Relaxed surfaces of BaLaNb2O3N3 (P1)

Miller indices refer to the conventional cell with roughly a = 5.8 Å, b = 5.8 Å, c = 8.1 Å, alpha = 90.3°, beta = 90.2°, gamma = 90.5°. A slab's termination, or an adsorbate's site, needn't be the most stable one. Unless it was free, the lattice is the bulk crystal's, which may come from another functional.

A (001) slab (4 Ba, 4 La, 12 N, 8 Nb and 12 O atoms), relaxed in r2SCAN with the first 18 atoms held:
40
Lattice="5.8422 0 0 -0.0373 5.8496 0 0 0 30.0538" pbc="T T F"
La 2.74 2.998 11.941
La 0.035 0.078 11.956
O 0.286 2.669 11.988
N 2.497 5.511 12.021
N 4.259 1.377 13.694
N 4.381 4.264 13.776
Nb 2.887 5.838 13.862
Nb 5.622 2.895 13.97
O 1.432 3.993 14.05
O 1.282 1.12 14.051
O 5.614 2.747 16.043
Ba 2.737 2.807 16.003
Ba 5.8 5.728 16.018
N 2.924 5.639 16.09
O 1.434 3.974 18.034
Nb 2.891 5.791 17.989
O 1.29 1.1 18.106
Nb 5.596 2.858 18.095
Ba 2.803 2.857 7.934
O 5.714 2.783 7.981
N 2.905 5.688 7.974
Ba 5.783 5.785 7.966
Nb 2.911 5.818 9.848
Nb 5.638 2.893 9.928
O 1.598 3.896 9.909
O 1.198 1.02 9.964
N 4.191 1.484 10.16
N 4.502 4.382 10.166
N 4.263 1.331 18.382
N 4.364 4.222 18.373
O 0.257 2.655 20.105
N 2.488 5.493 20.135
La 5.789 0.002 20.159
La 2.743 2.88 20.16
N 4.224 1.31 21.771
N 4.363 4.184 21.842
Nb 2.796 5.763 21.899
Nb 5.632 2.845 21.979
O 1.242 1.021 22.128
O 1.423 3.906 22.201

A (100) slab (4 Ba, 4 La, 12 N, 8 Nb and 12 O atoms), relaxed in r2SCAN with the first 16 atoms held:
40
Lattice="5.8497 0 0 -0.047 8.1028 0 0 0 27.3399" pbc="T T F"
Nb 2.916 2.049 12.074
Nb 2.906 6.026 12.083
O 2.758 8.099 12.082
La 0.087 4.011 12.312
Ba 5.738 8.074 12.287
O 2.677 4.042 12.579
O 1.148 2.053 13.598
O 1.122 6.101 13.574
O 3.994 6.099 13.742
O 4.021 1.981 13.76
N 5.504 4.066 14.808
La 2.99 3.985 15.035
Ba 2.8 8.047 15.047
Nb 5.829 1.929 15.228
Nb -0.021 5.906 15.208
N 5.677 0.03 15.253
O 4.021 2.272 8.312
O 3.982 5.969 8.319
N 0.319 4.154 8.901
Ba 2.807 0.021 8.998
N 5.831 0.124 9.246
La 2.773 4.078 9.253
Nb 5.587 2.023 9.403
Nb 5.579 5.901 9.393
N 1.551 2.264 10.683
N 1.526 5.949 10.697
N 4.485 2.291 11
N 4.449 5.645 10.974
N 1.585 2.329 16.41
N 1.584 5.659 16.399
N 4.463 2.224 16.838
N 4.475 5.924 16.84
Nb 2.69 2.056 17.885
Nb 2.687 5.93 17.89
O 2.82 0.005 18.015
La 5.701 4.015 18.03
Ba 5.707 8.07 18.231
O 3.216 4.062 18.461
O 1.203 2.222 19.085
O 1.17 5.911 19.061

A (1-10) slab (6 Ba, 6 La, 18 N, 12 Nb and 18 O atoms), relaxed in r2SCAN with the first 23 atoms held:
60
Lattice="8.103 0 0 0.0576 8.2408 0 0 0 28.1139" pbc="T T F"
La 4.083 8.224 11.92
Ba 8.088 0.092 12.047
La 4.069 3.961 12.057
O 2.104 2.309 12.22
O 6.152 2.328 12.206
Ba 0.029 4.102 12.164
N 2.376 6.141 12.193
N 5.904 6.156 12.19
Nb 2.123 6.268 14.039
Nb 6.101 6.252 14.036
N 2.324 0.038 14.149
N 5.781 0.051 14.137
N 4.125 2.496 14.124
O 0.072 6.349 14.132
Nb 1.987 1.978 14.199
Nb 5.963 1.976 14.168
N 0.089 2.075 14.333
O 2.049 4.293 14.445
O 6.167 4.309 14.435
O 4.118 6.07 14.557
La 4.059 4.108 16.067
Ba 8.122 4.218 16.194
La 4.102 8.087 16.204
N 2.172 1.769 8.033
N 5.993 1.792 8.027
Ba 8.09 4.129 8.001
Ba 0.066 8.233 8.04
O 2.17 6.62 8.086
O 6.094 6.592 8.075
La 4.097 8.09 8.243
Nb 2.091 2.13 9.796
Nb 6.047 2.118 9.796
Nb 6.05 6.074 9.946
O 0.025 2.06 9.995
N 2.088 4.163 10.006
N 6.089 4.169 10
Nb 2.052 6.074 9.956
N 0.084 6.298 10.117
N 4.127 6.507 10.105
O 2.137 0.159 10.39
O 5.991 0.16 10.38
O 4.076 2.036 10.388
Ba 0.007 0.026 16.303
N 5.807 1.931 16.436
N 2.407 1.974 16.409
O 2.186 6.496 16.552
O 6.044 6.525 16.559
O 0.051 2.16 18.17
Nb 2.085 2.214 18.186
Nb 6.12 2.181 18.209
N 2.237 4.193 18.237
N 5.977 4.191 18.234
Nb 6.131 6.042 18.389
Nb 1.998 6.086 18.394
N 0.098 6.233 18.643
O 2.158 0.241 18.865
O 4.089 2.085 18.867
N 4.198 6.461 18.902
O 6.073 0.326 19.004
La 4.088 0.158 20.075
